Relaxed structures from a DFT study of an interstitial N2 molecule in amorphous In-Ga oxide (In:Ga = 3:1)

They can include metastable forms and reference structures, such as a clean host or a free molecule. Learned potentials proposed many of the starting structures, and made any amorphous part.

A periodic cell (Ga18In54N2O108), relaxed in r2SCAN:
182
Lattice="13.2113 0 0 0 13.2113 0 0 0 13.2113" pbc="T T T"
In 5.145 2.595 0.098
In 6.245 7.655 0.184
O 12.368 11.532 0.221
O 1.79 12.093 0.175
O 11.614 1.133 0.419
O 0.987 1.439 0.585
O 9.558 3.621 0.643
O 12.119 8.783 0.58
In 8.518 9.983 0.646
In 7.803 0.444 0.732
O 3.102 3.303 0.66
In 5.436 11.152 0.761
O 7.629 6.071 0.904
In 2.757 0.385 1.249
O 12.225 5.49 1.163
O 1.542 7.101 1.181
In 0.717 10.585 1.246
O 5.851 4.05 1.393
In 3.281 8.361 1.357
In 10.856 12.409 1.35
O 7.326 11.697 1.57
O 4.998 7.072 1.84
Ga 12.863 1.716 1.854
O 7.563 8.462 1.85
O 6.589 1.588 1.998
O 10.175 7.112 1.965
O 4.809 9.693 2.007
O 4.395 12.466 2.122
O 9.272 0.216 2.241
Ga 0.318 6.249 2.236
In 10.695 4.6 2.293
O 9.807 10.584 2.261
Ga 2.661 3.398 2.397
Ga 5.085 5.36 2.447
Ga 8.433 6.726 2.463
In 11.186 8.98 2.588
O 2.209 9.9 2.593
O 12.186 0.181 2.828
O 11.645 2.79 2.798
O 3.634 1.807 2.851
In 7.256 3.36 2.993
O 3.372 4.96 3
O 12.763 10.387 3.046
O 1.077 2.598 3.066
O 8.796 4.851 3.124
O 12.783 7.661 3.207
O 1.751 12.769 3.183
Ga 8.497 11.829 3.297
In 6.181 8.924 3.372
In 5.416 0.603 3.467
O 0.788 5.287 3.749
In 3.347 11.319 3.706
O 6.137 4.93 3.908
In 10.586 1.113 4.022
In 1.054 8.941 4.127
O 8.161 7.29 4.225
O 2.865 7.851 4.239
In 13.175 12.068 4.178
O 8.805 2.347 4.256
O 7.087 12.73 4.348
In 2.297 1.226 4.375
O 11.269 5.05 4.407
O 7.844 10.105 4.454
O 9.863 12.316 4.473
In 12.983 3.598 4.583
O 10.695 8.687 4.655
O 4.923 10.388 4.726
O 5.99 2.205 4.806
In 2.547 5.837 4.797
O 5.631 7.659 4.885
In 11.869 6.964 5.036
O 3.885 13.163 5.024
Ga 8.939 8.706 5.111
O 1.416 10.82 5.225
In 9.706 3.946 5.413
O 3.082 3.855 5.546
In 6.865 6.14 5.492
O 11.407 2.502 5.56
In 7.687 1.202 5.74
O 12.146 12.954 5.702
O 1.089 1.992 5.806
Ga 4.838 3.266 5.786
O 0.467 7.707 5.757
In 4.152 8.645 5.825
In 6.651 11.145 5.927
O 8.704 5.528 6.483
In 10.283 12.032 6.456
O 0.519 4.479 6.564
O 5.829 4.562 6.601
O 3.216 6.677 6.729
O 9.392 0.617 6.814
O 6.32 13.081 6.948
O 8.478 2.897 6.984
O 11.319 6.342 6.981
O 8.895 8.385 6.952
In 12.706 1.228 7.054
Ga 1.961 3.282 7.105
In 4.258 0.129 7.162
O 4.145 2.171 7.203
O 5.672 9.758 7.284
In 1.37 10.957 7.312
O 2.976 9.337 7.379
O 8.317 11.23 7.429
In 1.538 7.85 7.495
O 6.363 6.831 7.662
Ga 9.678 6.841 7.707
Ga 12.651 5.341 7.75
O 11.242 10.889 7.806
O 3.19 11.801 7.851
In 4.581 5.686 7.992
In 7.633 4.464 8.102
O 0.446 12.695 8.184
Ga 9.585 1.837 8.271
O 0.333 9.423 8.345
O 1.022 2.148 8.407
Ga 6.507 8.479 8.374
O 11.407 1.833 8.55
O 2.956 4.245 8.499
In 9.57 9.835 8.564
O 0.547 6.508 8.745
Ga 4.148 10.333 8.684
In 7.236 12.609 8.819
O 5.873 4.281 9.193
O 11.887 4.525 9.15
O 8.863 5.937 9.171
O 10.475 7.939 9.216
In 4.393 2.682 9.303
O 5.35 11.651 9.448
Ga 1.555 0.412 9.495
O 8.815 0.637 9.51
O 3.373 0.811 9.599
O 8.809 3.231 9.555
O 7.831 9.02 9.589
In 12.445 11.363 9.6
O 6.048 1.276 9.692
O 5.221 8.841 9.712
In 12.52 8.064 9.754
In 12.786 2.793 10.006
O 4.087 6.321 10.02
In 2.028 5.512 10.069
O 3.009 9.773 10.123
In 10.207 4.601 10.324
O 10.373 10.671 10.331
O 1.178 12.092 10.616
In 8.713 7.469 10.795
Ga 3.715 8.111 10.808
O 7.624 11.915 10.801
In 7.641 1.995 10.895
In 6.328 10.294 10.862
O 11.723 12.924 10.883
O 0.847 1.409 10.989
O 1.104 4.02 11.041
O 1.928 7.388 10.969
O 12.869 9.687 11.034
In 9.653 12.568 11.047
In 4.861 0.074 11.057
In 5.654 5.134 11.076
O 4.307 3.421 11.34
O 11.223 3.134 11.423
O 6.816 6.793 11.525
O 12.291 6.929 11.563
In 2.48 10.916 11.73
O 7.128 3.807 12.003
O 9.562 5.759 11.964
In 2.199 2.625 12.137
O 4.599 11.451 12.096
In 11.196 10.056 12.23
O 9.069 1.164 12.334
In 0.043 13.183 12.33
O 6.358 1.007 12.457
O 9.588 8.557 12.461
O 3.663 1.045 12.626
In 0.666 7.859 12.567
O 4.326 8.24 12.57
Ga 10.462 2.314 12.842
N 3.96 5.702 12.841
O 6.73 9.708 12.799
N 2.873 5.563 12.875
O 9.693 11.531 12.945
Ga 8.301 4.774 13.047
O 1.889 9.443 13.123
In 10.966 6.929 13.201

A periodic cell (Ga18In54N2O108), relaxed in HSE06:
182
Lattice="13.2113 0 0 0 13.2113 0 0 0 13.2113" pbc="T T T"
In 5.103 2.635 0.06
In 6.242 7.657 0.177
O 12.375 11.534 0.233
O 1.801 12.072 0.205
O 11.611 1.129 0.419
O 0.986 1.413 0.596
O 9.58 3.634 0.609
O 12.122 8.801 0.572
In 8.519 9.982 0.647
O 3.059 3.332 0.65
In 7.787 0.471 0.752
In 5.447 11.147 0.773
O 7.627 6.076 0.887
O 12.214 5.52 1.175
O 1.546 7.106 1.188
In 0.716 10.569 1.249
In 2.762 0.367 1.252
In 3.288 8.365 1.337
In 10.855 12.403 1.34
O 5.839 4.024 1.385
O 7.33 11.716 1.55
O 4.976 7.05 1.804
O 7.544 8.468 1.842
Ga 12.86 1.695 1.855
O 10.163 7.162 1.934
O 4.818 9.682 2.004
O 6.635 1.59 2.067
O 4.402 12.461 2.137
O 9.282 0.213 2.232
Ga 0.318 6.26 2.246
In 10.707 4.586 2.275
O 9.801 10.592 2.267
Ga 2.655 3.387 2.395
Ga 5.089 5.349 2.432
Ga 8.439 6.728 2.444
In 11.193 8.987 2.582
O 2.212 9.883 2.598
O 12.176 0.175 2.838
O 3.613 1.788 2.834
O 11.646 2.787 2.777
In 7.275 3.379 2.982
O 3.4 4.92 3.034
O 12.771 10.385 3.044
O 1.071 2.594 3.073
O 8.818 4.857 3.065
O 12.787 7.665 3.214
O 1.746 12.752 3.205
Ga 8.509 11.845 3.301
In 6.188 8.933 3.376
In 5.418 0.61 3.474
O 0.804 5.278 3.746
In 3.348 11.31 3.696
O 6.183 4.952 3.869
In 10.568 1.134 3.977
In 1.057 8.935 4.138
O 8.153 7.287 4.207
In 13.169 12.055 4.185
O 8.805 2.371 4.265
O 2.852 7.841 4.283
In 2.282 1.216 4.364
O 11.272 5.04 4.404
O 7.091 12.726 4.354
O 7.844 10.1 4.461
O 9.861 12.356 4.489
In 12.983 3.598 4.583
O 10.688 8.664 4.632
O 4.915 10.392 4.73
O 5.977 2.188 4.841
In 2.562 5.821 4.8
O 5.636 7.674 4.883
In 11.861 6.96 5.032
O 3.879 13.173 5.006
Ga 8.938 8.692 5.1
O 1.402 10.804 5.239
In 9.728 3.935 5.431
O 11.413 2.478 5.524
In 6.859 6.143 5.479
O 3.085 3.845 5.583
In 7.692 1.201 5.734
O 12.184 12.906 5.746
O 1.1 1.977 5.81
Ga 4.831 3.239 5.831
O 0.443 7.706 5.755
In 4.158 8.65 5.827
In 6.668 11.135 5.936
O 8.693 5.519 6.466
In 10.289 12.054 6.464
O 0.495 4.457 6.576
O 5.821 4.572 6.582
O 3.207 6.663 6.733
O 9.353 0.602 6.842
O 8.916 8.381 6.938
O 8.501 2.9 6.984
O 11.308 6.318 6.967
O 6.324 13.063 6.951
In 4.272 0.107 7.108
In 12.724 1.211 7.055
Ga 1.944 3.282 7.115
O 4.168 2.135 7.238
O 5.675 9.765 7.287
In 1.376 10.955 7.322
O 2.989 9.331 7.386
O 8.313 11.226 7.441
In 1.538 7.849 7.468
O 6.342 6.842 7.651
Ga 9.681 6.843 7.702
Ga 12.648 5.349 7.759
O 11.221 10.906 7.819
O 3.195 11.815 7.85
In 4.579 5.681 7.981
In 7.641 4.459 8.087
O 0.455 12.676 8.226
Ga 9.581 1.827 8.283
O 0.347 9.406 8.316
O 1.015 2.136 8.41
Ga 6.492 8.48 8.378
O 11.41 1.835 8.524
O 2.962 4.233 8.502
In 9.564 9.833 8.562
O 0.553 6.517 8.737
Ga 4.148 10.344 8.692
In 7.231 12.606 8.826
O 5.879 4.277 9.167
O 11.887 4.532 9.161
O 8.868 5.932 9.158
O 10.484 7.942 9.203
In 4.394 2.673 9.318
Ga 1.553 0.412 9.53
O 8.802 0.637 9.528
O 8.806 3.224 9.549
O 5.349 11.65 9.465
O 7.831 9.004 9.58
In 12.411 11.39 9.598
O 3.354 0.839 9.685
O 6.044 1.275 9.728
In 12.525 8.086 9.739
O 5.224 8.853 9.722
In 12.781 2.8 9.994
O 4.094 6.321 10.005
In 2.039 5.514 10.055
O 3.022 9.787 10.142
In 10.197 4.59 10.313
O 10.335 10.677 10.329
O 1.182 12.111 10.668
In 8.717 7.471 10.787
Ga 3.717 8.114 10.806
O 7.61 11.918 10.804
In 7.64 1.999 10.906
In 6.328 10.3 10.866
O 11.699 12.905 10.906
O 0.804 1.417 11.003
O 1.131 4.011 11.018
In 5.683 5.141 11.041
O 1.941 7.377 10.97
O 12.833 9.729 10.98
In 4.859 0.088 11.084
In 9.63 12.555 11.058
O 4.337 3.446 11.339
O 11.21 3.119 11.4
O 6.825 6.794 11.525
O 12.306 6.98 11.567
In 2.489 10.923 11.746
O 9.585 5.775 11.942
O 7.164 3.836 11.966
O 4.599 11.48 12.126
In 2.161 2.611 12.151
In 11.197 10.06 12.215
O 9.054 1.156 12.348
In 0.037 13.165 12.333
O 9.592 8.565 12.445
O 6.345 1.052 12.49
O 3.651 1.071 12.647
In 0.69 7.836 12.572
O 4.329 8.249 12.567
Ga 10.463 2.303 12.827
N 3.95 5.693 12.82
O 6.734 9.712 12.796
N 2.868 5.575 12.86
O 9.707 11.508 12.947
Ga 8.322 4.795 13.027
O 1.875 9.44 13.114
In 10.97 6.959 13.192
